Relaxed structures from a DFT study of these cases:
- a 2-atom Ru cluster on TiN(111), with a full layer of O in the places of the next N, and H on one O in three
- a single Ru adatom on TiN(111), with a full layer of O in the places of the next N, and H on one O in three
- a 3-atom Ru cluster on TiN(111), with a full layer of O in the places of the next N, and H on one O in three
- a 4-atom Ru cluster on TiN(111), with a full layer of O in the places of the next N, and H on one O in three
- a 5-atom Ru cluster on TiN(111), with a full layer of O in the places of the next N, and H on one O in three
- a 6-atom Ru cluster on TiN(111), with a full layer of O in the places of the next N, and H on one O in three

They can include metastable forms and reference structures, such as a clean host or a free molecule. Learned potentials proposed many of the starting structures, and made any amorphous part.

A slab (H4N36O24Ru5Ti48, net moment 1.2 μB), relaxed in r2SCAN+rVV10 with the first 48 atoms held:
117
Lattice="10.3475 0 0 -5.1737 8.9612 0 0 0 28.8" pbc="T T F"
O 4.307 1.491 2
O 9.481 1.491 2
O 1.72 2.984 2
O 6.894 2.984 2
O -0.866 4.478 2
O 4.307 4.478 2
O 1.72 5.971 2
O 6.894 5.971 2
O -0.866 7.465 2
O 4.307 7.465 2
O -3.454 8.958 2
O 1.72 8.958 2
Ti 0.858 1.491 2.95
Ti 6.032 1.491 2.95
Ti 3.445 2.984 2.95
Ti 8.618 2.984 2.95
Ti 0.858 4.478 2.95
Ti 6.032 4.478 2.95
Ti -1.729 5.971 2.95
Ti 3.445 5.971 2.95
Ti 0.858 7.465 2.95
Ti 6.031 7.465 2.95
Ti -1.729 8.958 2.95
Ti 3.445 8.958 2.95
N 2.583 1.491 4.17
N 7.756 1.491 4.17
N -0.004 2.984 4.17
N 5.17 2.984 4.17
N 2.583 4.478 4.17
N 7.756 4.478 4.17
N -0.004 5.971 4.17
N 5.17 5.971 4.17
N -2.591 7.465 4.17
N 2.583 7.465 4.17
N -0.004 8.958 4.17
N 5.17 8.958 4.17
Ti 4.307 1.491 5.389
Ti 9.481 1.491 5.389
Ti 1.72 2.984 5.389
Ti 6.894 2.984 5.389
Ti -0.866 4.478 5.389
Ti 4.307 4.478 5.389
Ti 1.72 5.971 5.389
Ti 6.894 5.971 5.389
Ti -0.866 7.465 5.389
Ti 4.307 7.465 5.389
Ti -3.454 8.958 5.389
Ti 1.72 8.958 5.389
N 0.86 1.494 6.614
N 6.03 1.493 6.616
N 3.448 2.986 6.615
N 8.621 2.983 6.615
N 0.857 4.476 6.614
N 6.028 4.476 6.615
N -1.732 5.972 6.614
N 3.443 5.975 6.614
N 0.86 7.464 6.615
N 6.034 7.465 6.614
N -1.728 8.956 6.615
N 3.444 8.956 6.615
Ti 10.344 0 7.842
Ti 2.588 1.491 7.839
Ti 7.753 1.488 7.84
Ti 2.583 4.48 7.84
Ti 7.754 4.473 7.839
Ti -0.008 5.973 7.842
Ti 5.167 5.972 7.84
Ti 0 8.96 7.84
Ti -0.006 2.984 7.852
Ti 5.172 2.982 7.858
Ti -2.589 7.467 7.853
Ti 2.58 7.471 7.861
N -0.857 1.502 9.066
N 4.306 1.502 9.065
N 1.712 2.986 9.072
N 6.886 2.991 9.066
N -0.856 4.474 9.063
N 4.312 4.469 9.078
N -3.45 5.979 9.073
N 1.731 5.978 9.067
N -0.881 7.463 9.066
N 4.297 7.459 9.067
N -3.454 8.948 9.062
N 1.727 8.948 9.068
Ti 8.671 0.04 10.226
Ti 3.45 0.056 10.224
Ti 6.054 1.454 10.197
Ti 8.566 3.01 10.224
Ti 0.795 7.442 10.225
Ti 0.903 1.423 10.255
Ti 3.37 2.987 10.269
Ti 6.069 4.544 10.27
Ti 0.898 4.551 10.255
Ti -1.691 5.9 10.255
Ti 3.484 5.908 10.27
Ti 5.95 7.468 10.254
O -0.001 0.003 11.274
O 2.584 1.49 11.277
O 7.794 1.507 11.338
O 2.579 4.477 11.275
O 7.757 4.477 11.277
O -0.01 5.971 11.274
O 5.173 5.974 11.275
O -0.037 8.935 11.338
O 0.003 2.988 11.389
O 5.17 2.985 11.384
O -2.598 7.46 11.389
O 2.58 7.471 11.381
H 2.513 7.584 12.346
H 5.248 2.845 12.353
H 0.034 3.01 12.351
H -2.634 7.443 12.351
Ru 5.464 0.233 13.333
Ru 7.405 1.355 13.332
Ru 5.792 1.906 15.097
Ru 7.847 0.571 15.44
Ru 0.743 8.42 15.442

A slab (H4N36O24Ru5Ti48, net moment 3.8 μB), relaxed in r2SCAN+rVV10 with the first 48 atoms held:
117
Lattice="10.3475 0 0 -5.1737 8.9612 0 0 0 28.8" pbc="T T F"
O 4.307 1.491 2
O 9.481 1.491 2
O 1.72 2.984 2
O 6.894 2.984 2
O -0.866 4.478 2
O 4.307 4.478 2
O 1.72 5.971 2
O 6.894 5.971 2
O -0.866 7.465 2
O 4.307 7.465 2
O -3.454 8.958 2
O 1.72 8.958 2
Ti 0.858 1.491 2.95
Ti 6.032 1.491 2.95
Ti 3.445 2.984 2.95
Ti 8.618 2.984 2.95
Ti 0.858 4.478 2.95
Ti 6.032 4.478 2.95
Ti -1.729 5.971 2.95
Ti 3.445 5.971 2.95
Ti 0.858 7.465 2.95
Ti 6.031 7.465 2.95
Ti -1.729 8.958 2.95
Ti 3.445 8.958 2.95
N 2.583 1.491 4.17
N 7.756 1.491 4.17
N -0.004 2.984 4.17
N 5.17 2.984 4.17
N 2.583 4.478 4.17
N 7.756 4.478 4.17
N -0.004 5.971 4.17
N 5.17 5.971 4.17
N -2.591 7.465 4.17
N 2.583 7.465 4.17
N -0.004 8.958 4.17
N 5.17 8.958 4.17
Ti 4.307 1.491 5.389
Ti 9.481 1.491 5.389
Ti 1.72 2.984 5.389
Ti 6.894 2.984 5.389
Ti -0.866 4.478 5.389
Ti 4.307 4.478 5.389
Ti 1.72 5.971 5.389
Ti 6.894 5.971 5.389
Ti -0.866 7.465 5.389
Ti 4.307 7.465 5.389
Ti -3.454 8.958 5.389
Ti 1.72 8.958 5.389
N 0.858 1.489 6.616
N 6.031 1.489 6.614
N 3.439 2.982 6.611
N 8.617 2.983 6.612
N 0.852 4.478 6.61
N 6.029 4.474 6.611
N -1.728 5.973 6.613
N 3.444 5.974 6.612
N -4.309 7.465 6.613
N 0.862 7.469 6.614
N -1.729 8.955 6.616
N 3.45 8.96 6.612
Ti 2.587 1.481 7.833
Ti 7.752 1.48 7.839
Ti -0.005 2.983 7.838
Ti 5.155 2.977 7.839
Ti 2.573 4.481 7.817
Ti 7.752 4.484 7.827
Ti 0.001 5.981 7.836
Ti 5.172 5.977 7.832
Ti 2.589 7.472 7.838
Ti 5.176 8.947 7.848
Ti -0.008 8.953 7.846
Ti -2.587 7.463 7.853
N 4.315 4.471 9.041
N 4.313 1.493 9.059
N 9.48 1.5 9.063
N 1.722 2.982 9.064
N 6.912 2.985 9.062
N -0.855 4.466 9.064
N -3.452 5.983 9.072
N 1.711 5.964 9.057
N -0.881 7.462 9.065
N 4.292 7.474 9.058
N -3.461 8.954 9.081
N 1.719 8.957 9.077
Ti 3.451 0.042 10.216
Ti 3.44 2.988 10.239
Ti -1.684 5.913 10.243
Ti 3.469 5.936 10.186
Ti 0.802 7.45 10.224
Ti 8.653 0.059 10.259
Ti 0.832 1.476 10.291
Ti 6.056 1.503 10.262
Ti 8.626 2.976 10.333
Ti 0.849 4.484 10.319
Ti 6.089 4.496 10.257
Ti 5.946 7.448 10.258
O 2.545 1.496 11.345
O 7.761 1.488 11.265
O 0.009 2.99 11.259
O 5.201 3.035 11.251
O -2.584 4.478 11.254
O 2.58 4.509 11.288
O 5.133 5.916 11.326
O 0.004 5.969 11.261
O 0.005 8.928 11.347
O 5.168 8.946 11.27
O 2.588 7.449 11.382
O -2.597 7.456 11.389
H 2.642 7.325 12.338
H -2.58 7.447 12.354
Ru 4.143 4.252 12.728
Ru 5.059 0.727 13.248
Ru 3.246 1.979 13.287
H 3.392 5.201 13.831
H 6.994 2.828 13.969
Ru 4.345 3.382 14.841
Ru 6.08 1.924 14.884

A slab (H4N36O24Ru5Ti48, net moment 0.9 μB), relaxed in RPBE with the first 48 atoms held:
117
Lattice="10.3475 0 0 -5.1737 8.9612 0 0 0 28.8" pbc="T T F"
O 4.307 1.491 2
O 9.481 1.491 2
O 1.72 2.984 2
O 6.894 2.984 2
O -0.866 4.478 2
O 4.307 4.478 2
O 1.72 5.971 2
O 6.894 5.971 2
O -0.866 7.465 2
O 4.307 7.465 2
O -3.454 8.958 2
O 1.72 8.958 2
Ti 0.858 1.491 2.95
Ti 6.032 1.491 2.95
Ti 3.445 2.984 2.95
Ti 8.619 2.984 2.95
Ti 0.858 4.478 2.95
Ti 6.032 4.478 2.95
Ti -1.729 5.971 2.95
Ti 3.445 5.971 2.95
Ti 0.858 7.465 2.95
Ti 6.031 7.465 2.95
Ti -1.729 8.958 2.95
Ti 3.445 8.958 2.95
N 2.583 1.491 4.17
N 7.756 1.491 4.17
N -0.004 2.984 4.17
N 5.17 2.984 4.17
N 2.583 4.478 4.17
N 7.756 4.478 4.17
N -0.004 5.971 4.17
N 5.17 5.971 4.17
N -2.591 7.465 4.17
N 2.583 7.465 4.17
N -0.004 8.958 4.17
N 5.17 8.958 4.17
Ti 4.307 1.491 5.389
Ti 9.481 1.491 5.389
Ti 1.72 2.984 5.389
Ti 6.894 2.984 5.389
Ti -0.866 4.478 5.389
Ti 4.307 4.478 5.389
Ti 1.72 5.971 5.389
Ti 6.894 5.971 5.389
Ti -0.866 7.465 5.389
Ti 4.307 7.465 5.389
Ti -3.454 8.958 5.389
Ti 1.72 8.958 5.389
N 0.86 1.493 6.646
N 6.031 1.492 6.649
N 3.449 2.986 6.647
N 8.621 2.982 6.648
N 0.856 4.476 6.647
N 6.028 4.475 6.647
N -1.732 5.971 6.646
N 3.442 5.976 6.646
N 0.86 7.465 6.647
N 6.034 7.466 6.647
N -1.727 8.955 6.648
N 3.444 8.957 6.647
Ti 10.343 0.002 7.897
Ti 2.59 1.491 7.894
Ti 7.754 1.487 7.898
Ti -0.005 2.982 7.901
Ti 5.172 2.98 7.908
Ti 2.584 4.48 7.893
Ti 7.753 4.472 7.894
Ti -0.008 5.974 7.897
Ti 5.167 5.971 7.894
Ti -2.588 7.464 7.901
Ti 2.579 7.471 7.91
Ti 0 8.959 7.898
N -0.857 1.501 9.142
N 4.309 1.5 9.143
N 1.712 2.985 9.143
N 6.886 2.987 9.143
N -0.86 4.469 9.136
N 4.312 4.47 9.149
N -3.449 5.979 9.143
N 1.728 5.98 9.14
N -0.88 7.462 9.142
N 4.295 7.463 9.14
N -3.449 8.948 9.136
N 1.726 8.949 9.146
Ti 8.669 0.04 10.325
Ti 3.458 0.053 10.326
Ti 0.903 1.424 10.345
Ti 6.055 1.451 10.3
Ti 8.564 3.001 10.325
Ti 0.897 4.548 10.342
Ti -1.693 5.899 10.345
Ti 0.796 7.443 10.324
Ti 5.952 7.467 10.341
Ti 3.368 2.986 10.352
Ti 6.07 4.545 10.353
Ti 3.483 5.907 10.362
O 0.005 0 11.393
O 2.582 1.491 11.398
O 2.579 4.476 11.395
O 7.756 4.479 11.398
O -0.011 5.965 11.393
O 5.173 5.974 11.396
O 7.785 1.507 11.493
O 0.008 2.991 11.521
O 5.168 2.987 11.513
O -2.603 7.457 11.521
O 2.584 7.463 11.505
O -0.033 8.942 11.493
H 5.228 2.882 12.483
H 0.053 3.026 12.488
H -2.657 7.436 12.488
H 2.503 7.604 12.481
Ru 5.524 0.094 13.55
Ru 7.495 1.233 13.55
Ru 2.031 8.42 15.283
Ru 5.143 0.758 15.713
Ru 7.112 1.894 15.714

A slab (H4N36O24Ru5Ti48, net moment 0.7 μB), relaxed in PBEsol with the first 48 atoms held:
117
Lattice="10.3475 0 0 -5.1737 8.9612 0 0 0 28.8" pbc="T T F"
O 4.307 1.491 2
O 9.481 1.491 2
O 1.72 2.984 2
O 6.894 2.984 2
O -0.866 4.478 2
O 4.307 4.478 2
O 1.72 5.971 2
O 6.894 5.971 2
O -0.866 7.465 2
O 4.307 7.465 2
O -3.454 8.958 2
O 1.72 8.958 2
Ti 0.858 1.491 2.95
Ti 6.032 1.491 2.95
Ti 3.445 2.984 2.95
Ti 8.619 2.984 2.95
Ti 0.858 4.478 2.95
Ti 6.032 4.478 2.95
Ti -1.729 5.971 2.95
Ti 3.445 5.971 2.95
Ti 0.858 7.465 2.95
Ti 6.031 7.465 2.95
Ti -1.729 8.958 2.95
Ti 3.445 8.958 2.95
N 2.583 1.491 4.17
N 7.756 1.491 4.17
N -0.004 2.984 4.17
N 5.17 2.984 4.17
N 2.583 4.478 4.17
N 7.756 4.478 4.17
N -0.004 5.971 4.17
N 5.17 5.971 4.17
N -2.591 7.465 4.17
N 2.583 7.465 4.17
N -0.004 8.958 4.17
N 5.17 8.958 4.17
Ti 4.307 1.491 5.389
Ti 9.481 1.491 5.389
Ti 1.72 2.984 5.389
Ti 6.894 2.984 5.389
Ti -0.866 4.478 5.389
Ti 4.307 4.478 5.389
Ti 1.72 5.971 5.389
Ti 6.894 5.971 5.389
Ti -0.866 7.465 5.389
Ti 4.307 7.465 5.389
Ti -3.454 8.958 5.389
Ti 1.72 8.958 5.389
N 0.859 1.493 6.601
N 6.03 1.493 6.604
N 3.45 2.987 6.602
N 8.621 2.982 6.602
N 0.857 4.476 6.601
N 6.027 4.475 6.602
N -1.731 5.972 6.6
N 3.442 5.976 6.601
N 0.861 7.465 6.603
N 6.034 7.465 6.601
N -1.727 8.955 6.602
N 3.443 8.956 6.603
Ti 10.343 0 7.817
Ti 2.589 1.492 7.814
Ti 7.753 1.488 7.82
Ti -0.004 2.983 7.831
Ti 5.171 2.982 7.84
Ti 2.584 4.48 7.817
Ti 7.752 4.473 7.814
Ti -0.007 5.973 7.817
Ti 5.166 5.971 7.817
Ti -2.59 7.464 7.831
Ti 2.579 7.471 7.843
Ti 0 8.96 7.82
N -0.857 1.5 9.031
N 4.309 1.501 9.035
N 1.713 2.986 9.036
N 6.885 2.989 9.035
N -0.858 4.473 9.025
N 4.312 4.47 9.045
N -3.451 5.978 9.036
N 1.73 5.979 9.034
N -0.88 7.461 9.031
N 4.296 7.461 9.034
N -3.453 8.948 9.025
N 1.726 8.948 9.04
Ti 8.675 0.038 10.19
Ti 3.447 0.055 10.179
Ti 0.903 1.422 10.207
Ti 6.055 1.452 10.164
Ti 3.367 2.984 10.222
Ti 8.568 3.012 10.179
Ti 6.072 4.546 10.222
Ti 0.898 4.551 10.208
Ti -1.692 5.899 10.207
Ti 3.483 5.906 10.233
Ti 0.795 7.437 10.19
Ti 5.949 7.467 10.207
O 0.008 0.002 11.229
O 2.58 1.489 11.232
O 2.577 4.475 11.231
O 7.76 4.479 11.232
O -0.014 5.963 11.229
O 5.175 5.975 11.231
O 7.801 1.523 11.299
O 0.005 2.989 11.336
O 5.171 2.982 11.341
O -2.599 7.459 11.336
O 2.583 7.464 11.331
O -0.054 8.936 11.299
H 5.262 2.824 12.31
H 0.03 3.015 12.308
H -2.636 7.451 12.308
H 2.476 7.651 12.312
Ru 5.558 0.068 13.258
Ru 7.5 1.191 13.258
Ru 2.041 8.403 14.957
Ru 5.191 0.712 15.392
Ru 7.13 1.829 15.393

A slab (H4N36O24Ru6Ti48, net moment 3 μB), relaxed in r2SCAN+rVV10 with the first 48 atoms held:
118
Lattice="10.3475 0 0 -5.1737 8.9612 0 0 0 28.8" pbc="T T F"
O 4.307 1.491 2
O 9.481 1.491 2
O 1.72 2.984 2
O 6.894 2.984 2
O -0.866 4.478 2
O 4.307 4.478 2
O 1.72 5.971 2
O 6.894 5.971 2
O -0.866 7.465 2
O 4.307 7.465 2
O -3.454 8.958 2
O 1.72 8.958 2
Ti 0.858 1.491 2.95
Ti 6.032 1.491 2.95
Ti 3.445 2.984 2.95
Ti 8.618 2.984 2.95
Ti 0.858 4.478 2.95
Ti 6.032 4.478 2.95
Ti -1.729 5.971 2.95
Ti 3.445 5.971 2.95
Ti 0.858 7.465 2.95
Ti 6.031 7.465 2.95
Ti -1.729 8.958 2.95
Ti 3.445 8.958 2.95
N 2.583 1.491 4.17
N 7.756 1.491 4.17
N -0.004 2.984 4.17
N 5.17 2.984 4.17
N 2.583 4.478 4.17
N 7.756 4.478 4.17
N -0.004 5.971 4.17
N 5.17 5.971 4.17
N -2.591 7.465 4.17
N 2.583 7.465 4.17
N -0.004 8.958 4.17
N 5.17 8.958 4.17
Ti 4.307 1.491 5.389
Ti 9.481 1.491 5.389
Ti 1.72 2.984 5.389
Ti 6.894 2.984 5.389
Ti -0.866 4.478 5.389
Ti 4.307 4.478 5.389
Ti 1.72 5.971 5.389
Ti 6.894 5.971 5.389
Ti -0.866 7.465 5.389
Ti 4.307 7.465 5.389
Ti -3.454 8.958 5.389
Ti 1.72 8.958 5.389
N 0.857 1.492 6.616
N 6.033 1.493 6.615
N 3.448 2.982 6.614
N 8.621 2.984 6.616
N 0.855 4.473 6.614
N 6.028 4.477 6.614
N -1.732 5.973 6.614
N 3.441 5.973 6.614
N 0.861 7.462 6.614
N 6.033 7.467 6.615
N -1.728 8.955 6.614
N 3.444 8.956 6.617
Ti 10.339 0.001 7.845
Ti 2.583 1.486 7.843
Ti 7.762 1.489 7.845
Ti 2.581 4.473 7.838
Ti 7.752 4.476 7.843
Ti -0.007 5.968 7.838
Ti 5.167 5.975 7.839
Ti 0 8.958 7.839
Ti -0.008 2.978 7.86
Ti 5.172 2.983 7.852
Ti -2.593 7.467 7.852
Ti 2.585 7.468 7.856
N -0.861 1.5 9.074
N 4.308 1.501 9.064
N 1.71 2.988 9.066
N 6.88 2.988 9.067
N -0.858 4.471 9.066
N 4.312 4.466 9.069
N -3.445 5.977 9.064
N 1.723 5.976 9.068
N -0.879 7.463 9.069
N 4.299 7.46 9.065
N -3.443 8.948 9.067
N 1.72 8.949 9.065
Ti 8.638 0.03 10.206
Ti 0.913 1.449 10.227
Ti 6.038 1.435 10.226
Ti 8.555 3.011 10.227
Ti 5.98 7.442 10.226
Ti 3.49 0.063 10.256
Ti 3.362 2.984 10.255
Ti 0.896 4.544 10.266
Ti 6.066 4.55 10.256
Ti -1.687 5.9 10.255
Ti 3.481 5.906 10.253
Ti 0.784 7.463 10.253
O 2.59 1.487 11.275
O 7.726 1.531 11.341
O 2.586 4.477 11.276
O 7.749 4.483 11.275
O -0.006 5.974 11.276
O 5.16 5.974 11.289
O 2.568 7.439 11.343
O -5.128 8.952 11.341
O 0.003 8.952 11.289
O -0.007 2.98 11.387
O 5.162 2.988 11.392
O -2.584 7.46 11.392
H 2.594 7.482 12.349
H -0.039 2.924 12.357
H 5.124 3.002 12.354
H -2.553 7.435 12.354
Ru 7.913 1.114 13.315
Ru 4.765 8.904 13.315
Ru 3.775 7.222 14.456
Ru 1.775 8.378 14.456
Ru 9.451 1.436 15.065
Ru 3.305 8.718 16.234

A slab (H4N36O24Ru6Ti48, net moment 3 μB), relaxed in r2SCAN+rVV10 with the first 48 atoms held:
118
Lattice="10.3475 0 0 -5.1737 8.9612 0 0 0 28.8" pbc="T T F"
O 4.307 1.491 2
O 9.481 1.491 2
O 1.72 2.984 2
O 6.894 2.984 2
O -0.866 4.478 2
O 4.307 4.478 2
O 1.72 5.971 2
O 6.894 5.971 2
O -0.866 7.465 2
O 4.307 7.465 2
O -3.454 8.958 2
O 1.72 8.958 2
Ti 0.858 1.491 2.95
Ti 6.032 1.491 2.95
Ti 3.445 2.984 2.95
Ti 8.618 2.984 2.95
Ti 0.858 4.478 2.95
Ti 6.032 4.478 2.95
Ti -1.729 5.971 2.95
Ti 3.445 5.971 2.95
Ti 0.858 7.465 2.95
Ti 6.031 7.465 2.95
Ti -1.729 8.958 2.95
Ti 3.445 8.958 2.95
N 2.583 1.491 4.17
N 7.756 1.491 4.17
N -0.004 2.984 4.17
N 5.17 2.984 4.17
N 2.583 4.478 4.17
N 7.756 4.478 4.17
N -0.004 5.971 4.17
N 5.17 5.971 4.17
N -2.591 7.465 4.17
N 2.583 7.465 4.17
N -0.004 8.958 4.17
N 5.17 8.958 4.17
Ti 4.307 1.491 5.389
Ti 9.481 1.491 5.389
Ti 1.72 2.984 5.389
Ti 6.894 2.984 5.389
Ti -0.866 4.478 5.389
Ti 4.307 4.478 5.389
Ti 1.72 5.971 5.389
Ti 6.894 5.971 5.389
Ti -0.866 7.465 5.389
Ti 4.307 7.465 5.389
Ti -3.454 8.958 5.389
Ti 1.72 8.958 5.389
N 0.857 1.493 6.617
N 6.033 1.494 6.616
N 3.449 2.983 6.614
N 8.621 2.985 6.616
N 0.855 4.473 6.614
N 6.028 4.477 6.615
N -1.732 5.974 6.614
N 3.441 5.973 6.615
N 0.862 7.462 6.615
N 6.034 7.467 6.616
N -1.728 8.955 6.615
N 3.444 8.956 6.617
Ti 10.339 0.001 7.846
Ti 2.583 1.487 7.844
Ti 7.762 1.489 7.846
Ti 2.582 4.473 7.839
Ti 7.753 4.476 7.844
Ti -0.008 5.968 7.839
Ti 5.166 5.976 7.84
Ti 0.002 8.958 7.84
Ti -0.008 2.977 7.86
Ti 5.172 2.983 7.853
Ti -2.594 7.466 7.853
Ti 2.585 7.468 7.855
N -0.861 1.499 9.075
N 4.308 1.501 9.065
N 1.71 2.988 9.068
N 6.88 2.989 9.068
N -0.858 4.471 9.068
N 4.312 4.466 9.07
N -3.445 5.977 9.065
N 1.723 5.976 9.068
N -0.879 7.464 9.07
N 4.299 7.46 9.065
N -3.442 8.948 9.068
N 1.721 8.949 9.066
Ti 8.637 0.029 10.207
Ti 0.913 1.449 10.229
Ti 6.037 1.435 10.227
Ti 8.555 3.01 10.229
Ti 5.981 7.441 10.227
Ti 3.49 0.062 10.257
Ti 3.363 2.984 10.257
Ti 0.896 4.543 10.267
Ti 6.065 4.549 10.257
Ti -1.688 5.9 10.257
Ti 3.479 5.908 10.255
Ti 0.786 7.463 10.255
O 2.59 1.487 11.276
O 7.726 1.531 11.341
O 2.586 4.477 11.276
O 7.75 4.482 11.276
O -0.006 5.974 11.276
O 5.16 5.975 11.29
O 2.567 7.438 11.344
O -5.128 8.952 11.342
O 0.004 8.952 11.29
O -0.007 2.98 11.389
O 5.162 2.988 11.393
O -2.584 7.46 11.393
H -0.038 2.925 12.359
H 5.126 2.998 12.356
H -2.558 7.434 12.356
H 2.59 7.478 12.352
Ru 7.912 1.115 13.316
Ru 4.766 8.905 13.316
Ru 3.773 7.216 14.441
Ru 1.771 8.372 14.441
Ru 9.443 1.426 15.073
Ru 3.295 8.698 16.227

A slab (H4N36O24Ru6Ti48, net moment 1.7 μB), relaxed in r2SCAN+rVV10 with the first 48 atoms held:
118
Lattice="10.3475 0 0 -5.1737 8.9612 0 0 0 28.8" pbc="T T F"
O 4.307 1.491 2
O 9.481 1.491 2
O 1.72 2.984 2
O 6.894 2.984 2
O -0.866 4.478 2
O 4.307 4.478 2
O 1.72 5.971 2
O 6.894 5.971 2
O -0.866 7.465 2
O 4.307 7.465 2
O -3.454 8.958 2
O 1.72 8.958 2
Ti 0.858 1.491 2.95
Ti 6.032 1.491 2.95
Ti 3.445 2.984 2.95
Ti 8.618 2.984 2.95
Ti 0.858 4.478 2.95
Ti 6.032 4.478 2.95
Ti -1.729 5.971 2.95
Ti 3.445 5.971 2.95
Ti 0.858 7.465 2.95
Ti 6.031 7.465 2.95
Ti -1.729 8.958 2.95
Ti 3.445 8.958 2.95
N 2.583 1.491 4.17
N 7.756 1.491 4.17
N -0.004 2.984 4.17
N 5.17 2.984 4.17
N 2.583 4.478 4.17
N 7.756 4.478 4.17
N -0.004 5.971 4.17
N 5.17 5.971 4.17
N -2.591 7.465 4.17
N 2.583 7.465 4.17
N -0.004 8.958 4.17
N 5.17 8.958 4.17
Ti 4.307 1.491 5.389
Ti 9.481 1.491 5.389
Ti 1.72 2.984 5.389
Ti 6.894 2.984 5.389
Ti -0.866 4.478 5.389
Ti 4.307 4.478 5.389
Ti 1.72 5.971 5.389
Ti 6.894 5.971 5.389
Ti -0.866 7.465 5.389
Ti 4.307 7.465 5.389
Ti -3.454 8.958 5.389
Ti 1.72 8.958 5.389
N 0.859 1.487 6.614
N 6.033 1.494 6.617
N 3.441 2.985 6.613
N 8.62 2.98 6.611
N 0.856 4.476 6.612
N 6.026 4.477 6.612
N -1.729 5.97 6.611
N 3.439 5.978 6.614
N 0.862 7.47 6.615
N 6.033 7.464 6.613
N -1.728 8.955 6.612
N 3.447 8.959 6.616
Ti 5.17 0.005 7.842
Ti 2.589 1.482 7.84
Ti 7.754 1.487 7.849
Ti -0.004 2.978 7.842
Ti 5.158 2.986 7.834
Ti 2.584 4.489 7.833
Ti 7.748 4.467 7.814
Ti 0.004 5.98 7.822
Ti 5.154 5.971 7.844
Ti 2.582 7.481 7.848
Ti 5.171 8.952 7.842
Ti -2.591 7.467 7.85
N 6.897 5.971 9.041
N -0.873 7.463 9.049
N 1.713 0 9.067
N 4.317 1.495 9.067
N 9.473 1.503 9.066
N 1.71 2.999 9.052
N 6.902 2.983 9.074
N -0.862 4.466 9.059
N 4.319 4.479 9.056
N 1.72 5.968 9.076
N 4.293 7.464 9.078
N 1.729 8.945 9.072
Ti 3.45 0.012 10.231
Ti 6.071 1.434 10.238
Ti 0.842 1.499 10.241
Ti 3.404 3.02 10.199
Ti 6.076 4.543 10.239
Ti -1.704 5.927 10.241
Ti 0.792 7.455 10.234
Ti 6.007 7.452 10.248
Ti 8.651 0.049 10.256
Ti 8.616 2.976 10.342
Ti 0.863 4.482 10.332
Ti 3.485 5.91 10.265
O -2.591 7.387 11.25
O 5.171 0.01 11.344
O 7.753 1.498 11.271
O 2.602 1.552 11.275
O 0.001 2.993 11.262
O 2.575 4.471 11.275
O 7.756 4.479 11.266
O -0.011 5.968 11.26
O 5.175 5.964 11.268
O 5.179 2.991 11.382
O 2.562 7.466 11.395
O 5.157 8.951 11.382
H 5.212 3.001 12.347
H 2.433 7.5 12.354
Ru 2.449 1.611 13.319
Ru -2.381 7.283 13.29
Ru -0.813 8.843 13.34
Ru -4.22 8.873 13.277
H 0.681 8.395 13.867
Ru 3.337 0.826 15.243
Ru -3.373 8.107 15.298
H 3.945 1.55 16.607
